Relaxed crystal structures

CuCoP2O7 (P1), relaxed in r2SCAN+U:
{"group": "P1", "cell": {"a": 4.556, "b": 5.229, "c": 5.415, "alpha": 101.26, "beta": 100.9, "gamma": 101.15}, "sites": [["Cu", "1a", 0, 0, 0], ["Co", "1a", 0.9891, 0.6466, 0.4076], ["P", "1a", 0.4236, 0.5127, 0.8946], ["P", "1a", 0.604, 0.1007, 0.476], ["O", "1a", 0.2397, 0.6725, 0.7527], ["O", "1a", 0.2441, 0.3532, 0.0455], ["O", "1a", 0.2906, 0.9326, 0.3095], ["O", "1a", 0.5335, 0.3111, 0.6939], ["O", "1a", 0.7278, 0.696, 0.0683], ["O", "1a", 0.7871, 0.9327, 0.6185], ["O", "1a", 0.7891, 0.2536, 0.3245]]}
